Relaxed surfaces of AlPt3Fe2 (P2/m)

Miller indices refer to the conventional cell with roughly a = 4.5 Å, b = 2.8 Å, c = 6.6 Å, beta = 96.0°. A slab's termination, or an adsorbate's site, needn't be the most stable one. Unless it was free, the lattice is the bulk crystal's, which may come from another functional.

A (001) slab (2 Al, 4 Fe and 6 Pt atoms, net moment 0.1 μB), relaxed in r2SCAN with the first 4 atoms held:
12
Lattice="2.7983 0 0 0 4.551 0 0 0 25.2936" pbc="T T F"
Fe 0 1.274 11.41
Pt 1.399 3.54 11.582
Pt 1.399 1.71 13.711
Al 0 3.986 13.711
Al 0 0.316 7.048
Pt 1.399 2.607 7.192
Pt 1.399 0.456 9.235
Fe 0 2.725 9.416
Pt 1.399 4.403 15.815
Fe 0 2.104 16.052
Fe 0 0.592 18.019
Pt 1.399 2.828 18.107

A (001) slab (2 Al, 4 Fe and 6 Pt atoms, net moment 0.5 μB), relaxed in r2SCAN:
12
Lattice="2.7983 0 0 0 4.551 0 0 0 25.4243" pbc="T T F"
Fe 0 1.542 7.13
Pt 1.399 3.833 7.358
Pt 1.399 1.667 9.363
Al 0 3.923 9.453
Pt 1.399 4.431 11.552
Fe 0 2.142 11.696
Fe 0 0.714 13.728
Pt 1.399 2.975 13.872
Al 0 3.484 15.971
Pt 1.399 1.189 16.061
Pt 1.399 3.574 18.066
Fe 0 1.314 18.294

A (111) slab (10 Al, 20 Fe and 30 Pt atoms), relaxed in r2SCAN:
60
Lattice="5.3425 0 0 1.9688 14.249 0 0 0 23.2291" pbc="T T F"
Al 1.798 1.085 7.133
Fe 5.569 3.602 7.113
Fe 4.315 5.766 7.137
Al 2.782 8.209 7.133
Fe 6.554 10.727 7.113
Fe 5.3 12.89 7.137
Pt 2.908 3.436 7.24
Pt 3.893 10.561 7.24
Pt 4.46 1.129 7.315
Pt 1.656 5.89 7.342
Pt 5.444 8.254 7.315
Pt 2.64 13.015 7.342
Pt 1.075 2.342 9.303
Pt 2.059 9.466 9.303
Pt 5.131 4.77 9.407
Al 0.99 7.119 9.394
Pt 3.645 7.121 9.389
Pt 6.115 11.894 9.407
Al 1.974 14.243 9.394
Pt 4.629 14.245 9.389
Fe 3.71 2.477 9.459
Fe 2.474 4.621 9.488
Fe 4.695 9.602 9.459
Fe 3.458 11.745 9.488
Pt 4.983 1.422 11.518
Pt 5.967 8.547 11.518
Fe 2.328 1.574 11.602
Fe 1.067 3.758 11.627
Pt 2.19 6.228 11.615
Al 4.861 6.228 11.615
Fe 3.312 8.698 11.602
Fe 2.052 10.882 11.627
Pt 3.174 13.352 11.615
Al 5.846 13.352 11.615
Pt 3.755 3.909 11.711
Pt 4.739 11.034 11.711
Fe 0.922 0.711 13.741
Fe 1.906 7.835 13.741
Pt 3.607 0.561 13.822
Fe 5.027 2.854 13.77
Al 3.39 5.337 13.836
Pt 6.078 5.335 13.84
Pt 4.592 7.686 13.822
Fe 6.012 9.979 13.77
Al 4.374 12.462 13.836
Pt 7.062 12.46 13.84
Pt 2.321 2.99 13.926
Pt 3.305 10.114 13.926
Pt 4.278 4.202 15.914
Pt 2.724 6.566 15.887
Pt 5.262 11.327 15.914
Pt 3.709 13.69 15.887
Pt 0.487 1.895 15.99
Pt 1.472 9.02 15.99
Fe 3.169 1.729 16.116
Al 1.598 4.247 16.096
Fe 5.407 6.69 16.092
Fe 4.153 8.854 16.116
Al 2.582 11.371 16.096
Fe 6.391 13.814 16.092

A (20-1) slab (6 Al, 12 Fe and 18 Pt atoms, net moment 0.6 μB), relaxed in r2SCAN:
36
Lattice="2.7983 0 0 0 13.6387 0 0 0 25.5431" pbc="T T F"
Fe 0 11.669 7.108
Pt 1.399 5.041 7.184
Al 0 7.218 7.217
Pt 1.399 0.285 7.448
Fe 0 2.754 7.39
Pt 1.399 9.367 7.376
Fe 0 4.438 9.268
Pt 1.399 11.451 9.326
Pt 1.399 6.812 9.469
Pt 1.399 2.184 9.584
Fe 0 9.128 9.587
Al 0 13.636 9.552
Fe 0 10.707 11.491
Pt 1.399 4.088 11.566
Al 0 6.251 11.635
Pt 1.399 13.021 11.695
Fe 0 1.757 11.829
Pt 1.399 8.421 11.781
Fe 0 3.35 13.715
Pt 1.399 5.725 13.848
Pt 1.399 10.324 13.763
Al 0 12.495 13.908
Pt 1.399 1.019 13.978
Fe 0 8.038 14.053
Pt 1.399 2.923 15.96
Al 0 5.109 15.991
Fe 0 9.617 15.956
Pt 1.399 11.934 16.074
Pt 1.399 7.295 16.217
Fe 0 0.669 16.275
Pt 1.399 4.822 18.095
Fe 0 2.353 18.153
Pt 1.399 9.379 18.167
Al 0 11.528 18.326
Pt 1.399 0.066 18.359
Fe 0 7.076 18.435

A (100) slab (6 Al, 12 Fe and 18 Pt atoms), relaxed in r2SCAN with the first 12 atoms held:
36
Lattice="2.7983 0 0 0 13.251 0 0 0 26.813" pbc="T T F"
Fe 0 2.45 11.644
Fe 0 9.075 11.644
Pt 1.399 0.194 12.276
Pt 1.399 6.82 12.276
Fe 0 4.564 12.907
Fe 0 11.189 12.907
Pt 1.399 2.471 13.917
Pt 1.399 9.097 13.917
Al 0 0.388 14.543
Al 0 7.014 14.543
Pt 1.399 4.93 15.169
Pt 1.399 11.556 15.169
Fe 0 1.664 7.214
Fe 0 8.289 7.214
Pt 1.399 6.172 7.998
Pt 1.399 12.797 7.998
Fe 0 4.007 8.214
Fe 0 10.633 8.214
Pt 1.399 2.117 9.368
Pt 1.399 8.742 9.368
Al 0 0.018 10.071
Al 0 6.644 10.071
Pt 1.399 4.536 10.616
Pt 1.399 11.162 10.616
Fe 0 2.878 16.224
Fe 0 9.504 16.224
Pt 1.399 0.627 16.738
Pt 1.399 7.253 16.738
Fe 0 4.997 17.465
Fe 0 11.622 17.465
Pt 1.399 2.898 18.473
Pt 1.399 9.523 18.473
Al 0 0.849 19.039
Al 0 7.475 19.039
Pt 1.399 5.486 19.582
Pt 1.399 12.112 19.582
